Relaxed surfaces of Sr2Ag2O5 (Pna21)

Miller indices refer to the conventional cell with roughly a = 11.1 Å, b = 3.7 Å, c = 13.5 Å. A slab's termination, or an adsorbate's site, needn't be the most stable one. Unless it was free, the lattice is the bulk crystal's, which may come from another functional.

A (110) slab (24 Ag, 60 O and 24 Sr atoms), relaxed in r2SCAN+rVV10:
108
Lattice="11.707 0 0 0 13.5284 0 0 0 27.1721" pbc="T T F"
O 3.453 6.801 7.826
Ag 4.235 5.075 8.24
Sr 4.68 8.807 8.178
O 4.96 3.202 8.431
Sr 6.478 0.058 8.831
O 5.455 11.176 8.791
Sr 1.326 6.745 9.044
O 5.877 5.623 9.235
O 2.837 9.927 9.188
Ag 3.618 11.784 9.445
O 0.198 8.721 9.479
Sr 3.169 2.061 9.743
Ag 0.908 10.536 9.657
O 4.383 0.031 9.799
Ag 6.334 3.734 9.806
O 2.113 4.391 9.822
O 1.785 12.361 9.932
O 10.839 11.243 10.154
O 6.725 1.861 10.266
O 11.239 5.606 10.3
O 5.618 8.761 10.304
Sr 9.769 9.086 10.449
Ag 6.448 10.551 10.444
Ag 0.304 3.749 10.499
O 8.731 6.933 10.571
Ag 9.342 5.093 10.709
O 7.248 12.39 10.72
O 1.027 1.943 10.852
O 10.153 3.237 10.954
Sr 11.489 13.386 11.018
O 2.382 6.84 11.224
O 7.508 4.468 11.26
Ag 3.18 5.047 11.421
Sr 6.499 6.792 11.485
Sr 3.42 8.999 11.528
O 3.916 3.169 11.791
O 7.722 10.005 11.891
Sr 8.272 2.247 12.123
Sr 5.358 0.08 12.166
Ag 8.538 11.866 12.181
O 9.372 0.11 12.337
O 4.245 11.257 12.426
Sr 0.196 6.768 12.511
O 10.691 8.842 12.744
O 4.468 5.62 12.847
O 1.615 10.058 12.787
Ag 2.436 11.92 12.982
Ag 11.43 10.633 13.102
Sr 1.931 2.173 13.176
Ag 5.236 3.767 13.21
O 3.218 0.162 13.322
O 0.528 12.51 13.293
O 0.908 4.495 13.448
O 6.07 1.991 13.467
O 4.464 8.755 13.705
O 9.626 11.259 13.724
O 7.316 6.926 13.85
O 10.007 5.746 13.88
Sr 8.603 8.937 13.996
Ag 5.298 10.531 13.962
Ag 10.811 3.869 14.07
Ag 8.098 5.156 14.19
O 6.066 12.384 14.326
O 11.55 2.078 14.428
O 8.919 3.294 14.385
Sr 10.338 0.004 14.661
O 6.289 4.493 14.746
O 1.162 6.874 14.835
Ag 1.996 5.102 14.991
Sr 5.176 6.844 15.006
Sr 2.262 9.011 15.049
O 2.812 3.241 15.281
O 6.619 9.933 15.382
Sr 7.114 2.235 15.644
Sr 4.035 0.028 15.688
Ag 7.354 11.812 15.751
O 8.152 0.076 15.949
O 3.026 11.232 15.912
Sr 10.752 6.621 16.154
O 0.381 10.001 16.219
O 9.507 8.707 16.32
O 3.286 5.625 16.453
Ag 1.192 11.857 16.464
O 1.803 0.169 16.601
Sr 0.765 2.322 16.723
Ag 4.086 3.787 16.728
Ag 10.23 10.514 16.673
O 4.916 1.996 16.869
O 3.809 8.625 16.906
O 11.002 12.37 16.872
O 11.402 4.478 17.018
O 8.749 5.597 17.24
O 6.151 6.795 17.373
Sr 7.365 8.825 17.429
Ag 4.2 10.498 17.366
O 8.422 11.156 17.35
Ag 9.626 3.772 17.515
O 10.336 1.957 17.694
Ag 6.917 5.02 17.728
O 4.657 12.387 17.937
O 7.697 3.163 17.984
Sr 9.208 13.509 18.128
Sr 4.056 6.822 18.341
O 5.079 4.412 18.381
O 5.574 9.966 18.741
Ag 6.3 11.84 18.933
Sr 5.854 2.043 18.994
O 7.081 0.037 19.346

A (001) slab (8 Ag, 20 O and 8 Sr atoms), relaxed in r2SCAN+rVV10 with the first 16 atoms held:
36
Lattice="3.7056 0 0 0 11.105 0 0 0 27.0662" pbc="T T F"
Ag 0.409 2.632 10.818
Ag 1.443 8.184 10.818
O 1.364 0.951 11.366
O 0.489 6.504 11.366
Sr 2.366 5.097 12.488
Sr 3.193 10.65 12.488
O 0.506 3.455 12.602
O 1.347 9.007 12.602
O 2.311 0.679 14.464
O 3.248 6.231 14.464
Sr 0.481 2.329 14.712
Sr 1.371 7.881 14.712
O 2.285 3.761 15.71
O 3.273 9.314 15.71
Ag 3.279 5.421 16.271
Ag 2.28 10.974 16.271
O 0.499 4.794 7.739
O 1.353 10.346 7.739
Sr 2.35 3.278 7.987
Sr 3.208 8.831 7.987
O 0.451 1.807 8.952
O 1.402 7.359 8.952
Ag 1.425 0.116 9.501
Ag 0.428 5.669 9.501
O 2.986 4.166 10.182
O 2.572 9.718 10.182
O 1.147 1.381 16.95
O 0.705 6.934 16.95
Ag 2.266 2.914 17.6
Ag 3.292 8.467 17.6
O 3.214 4.609 18.151
O 2.344 10.161 18.151
Sr 0.52 0.51 19.129
Sr 1.333 6.063 19.129
O 2.377 2.039 19.361
O 3.182 7.592 19.361

A (010) slab (24 Ag, 60 O and 24 Sr atoms), relaxed in r2SCAN+rVV10:
108
Lattice="11.105 0 0 0 13.5284 0 0 0 27.5506" pbc="T T F"
O 1.89 6.838 7.807
O 3.529 3.271 7.921
Ag 2.81 5.132 7.944
Sr 3.298 8.744 8.006
Sr 5.209 13.471 7.992
O 4.203 11.098 8.312
O 4.614 5.678 8.585
Ag 5.305 3.765 8.809
O 5.907 1.897 8.987
Ag 2.693 11.754 9.52
O 3.516 0.015 9.577
O 1.877 9.882 9.594
Ag 5.689 10.467 9.564
O 6.481 12.321 9.596
O 6.887 4.491 9.733
Sr 0.374 6.789 9.729
O 4.891 8.651 9.69
Sr 2.389 2.1 9.777
O 1.375 4.44 10.242
Sr 7.834 2.343 10.383
Sr 6.067 6.664 10.457
O 1.097 12.329 10.546
O 8.731 0.161 10.628
O 7.305 9.963 10.584
Ag 0.227 10.5 10.63
Ag 8.166 11.827 10.577
O 10.67 8.672 10.823
Ag 10.991 3.804 11.437
Ag 2.91 5.09 11.386
O 2.089 6.868 11.428
Sr 5.223 0.024 11.542
O 0.711 2.021 11.531
O 3.725 3.218 11.49
O 10.139 5.643 11.466
Sr 3.256 8.971 11.59
O 9.761 11.233 11.653
O 4.227 11.254 12.144
Sr 10.617 13.512 12.164
O 6.286 2.063 12.304
O 4.587 5.689 12.33
O 7.637 6.891 12.336
Sr 8.777 9.024 12.273
O 9.304 3.245 12.365
Ag 5.426 3.826 12.402
Ag 8.461 5.109 12.433
Ag 2.683 11.903 13.24
O 3.554 0.14 13.34
Sr 0.447 6.839 13.334
O 1.839 10.03 13.296
Ag 5.716 10.598 13.306
Sr 2.341 2.188 13.43
O 4.895 8.794 13.359
O 6.529 12.467 13.409
O 6.922 4.504 13.552
O 1.37 4.504 13.999
Sr 7.894 2.188 14.12
O 0.976 12.467 14.141
O 9.107 0.14 14.211
Sr 5.999 6.839 14.217
O 10.448 8.794 14.192
Ag 0.164 10.598 14.244
O 7.391 10.03 14.255
Ag 8.236 11.903 14.311
Ag 10.978 3.826 15.149
Ag 2.909 5.109 15.118
O 0.734 2.063 15.246
O 3.751 3.245 15.185
O 10.14 5.689 15.221
O 2.085 6.891 15.215
Sr 3.224 9.024 15.278
O 9.779 11.254 15.407
Sr 5.064 13.512 15.387
O 4.208 11.233 15.897
Sr 10.776 0.024 16.008
O 6.264 2.021 16.019
Sr 8.809 8.971 15.961
O 9.278 3.218 16.061
Ag 5.438 3.804 16.114
O 4.587 5.643 16.084
O 7.641 6.868 16.122
Ag 8.463 5.09 16.164
O 5.117 8.672 16.728
O 3.178 0.161 16.922
Ag 5.78 10.5 16.921
O 1.752 9.963 16.966
Ag 2.613 11.827 16.973
O 6.649 12.329 17.005
Sr 0.515 6.664 17.093
Sr 2.282 2.343 17.167
O 6.927 4.44 17.309
Sr 7.941 2.1 17.774
O 1.334 4.491 17.818
Sr 5.927 6.789 17.821
O 10.444 8.651 17.861
O 9.069 0.015 17.974
O 7.43 9.882 17.956
Ag 0.136 10.467 17.987
Ag 8.246 11.754 18.031
O 0.928 12.321 17.954
O 0.355 1.897 18.563
Ag 10.858 3.765 18.742
O 10.166 5.678 18.966
O 9.756 11.098 19.239
Sr 8.851 8.744 19.545
O 9.081 3.271 19.63
Ag 8.362 5.132 19.607
Sr 10.761 13.471 19.559
O 7.442 6.838 19.744

A (011) slab (24 Ag, 60 O and 24 Sr atoms), relaxed in r2SCAN+rVV10 with the first 36 atoms held:
108
Lattice="11.105 0 0 0 14.0267 0 0 0 25.7503" pbc="T T F"
Sr 5.097 0.343 11.274
O 1.376 4.972 11.285
Sr 0.455 7.356 11.274
O 4.177 11.986 11.285
O 0.679 2.263 11.743
O 4.874 9.277 11.743
O 3.761 3.472 12.047
O 1.791 10.485 12.047
Sr 10.65 0.125 12.071
Sr 6.008 7.138 12.071
Ag 10.974 4.015 12.19
Ag 5.684 11.028 12.19
Ag 2.921 5.284 12.52
Ag 2.632 12.297 12.52
O 6.231 2.016 12.647
O 10.426 9.029 12.647
O 10.154 5.791 12.741
O 6.504 12.805 12.741
O 9.314 3.211 13
O 7.344 10.224 13
O 2.098 6.979 13.084
O 3.455 13.992 13.084
Ag 5.421 3.751 13.154
Ag 0.131 10.764 13.154
Ag 8.473 5.011 13.517
Ag 8.184 12.024 13.517
Sr 2.329 2.007 13.618
O 4.601 5.56 13.585
Sr 3.224 9.021 13.618
O 0.951 12.573 13.585
O 7.65 6.757 13.895
O 9.007 13.77 13.895
O 6.928 4.113 14.421
O 9.729 11.127 14.421
Sr 7.881 1.772 14.476
Sr 8.776 8.785 14.476
O 1.405 5.988 7.727
O 4.147 13.001 7.727
Sr 5.088 1.299 7.881
Sr 0.464 8.312 7.881
O 0.757 3.249 8.286
O 4.795 10.263 8.286
O 3.881 4.502 8.422
O 1.672 11.515 8.422
Ag 11.062 4.987 8.646
Ag 5.596 12 8.646
Sr 10.558 1.493 8.868
Ag 3.009 6.281 8.86
Sr 6.099 8.507 8.868
Ag 2.544 13.295 8.86
O 10.177 6.763 9.128
O 6.48 13.776 9.128
O 5.919 2.833 9.406
O 10.738 9.846 9.406
O 3.401 0.943 9.461
O 9.45 4.133 9.533
O 2.152 7.956 9.461
O 7.207 11.146 9.533
Ag 5.457 4.74 9.591
Ag 0.095 11.754 9.591
O 4.794 6.662 9.769
O 0.758 13.676 9.769
Sr 2.477 3.092 9.969
Ag 8.546 5.939 9.969
Sr 3.075 10.105 9.969
Ag 8.112 12.952 9.969
O 8.9 0.701 10.359
O 7.758 7.715 10.359
Sr 7.822 2.791 10.898
O 6.975 5.101 10.883
Sr 8.836 9.804 10.898
O 9.683 12.114 10.883
O 1.334 3.982 14.868
Sr 0.429 6.344 14.897
O 4.219 10.995 14.868
Sr 5.124 13.357 14.897
O 0.77 1.275 15.558
O 4.783 8.288 15.558
O 3.713 2.494 15.705
Sr 6.016 6.123 15.669
O 1.84 9.508 15.705
Sr 10.642 13.136 15.669
Ag 10.942 3.029 15.794
Ag 5.716 10.042 15.794
Ag 2.915 4.348 16.066
O 10.005 4.772 16.084
Ag 2.638 11.361 16.066
O 6.653 11.785 16.084
O 6.212 1.099 16.227
O 10.445 8.113 16.227
O 2.242 6.12 16.513
O 3.311 13.134 16.513
O 9.283 2.208 16.63
O 7.374 9.221 16.63
Ag 5.424 2.849 16.746
Ag 0.129 9.862 16.746
Sr 2.455 1.047 17.147
Ag 8.426 4.052 17.054
O 4.559 4.628 17.136
Sr 3.098 8.06 17.147
Ag 8.231 11.065 17.054
O 0.994 11.641 17.136
O 7.741 5.852 17.376
O 8.917 12.865 17.376
Sr 7.803 0.783 17.909
Sr 8.854 7.797 17.909
O 6.93 3.144 18.002
O 9.728 10.157 18.002
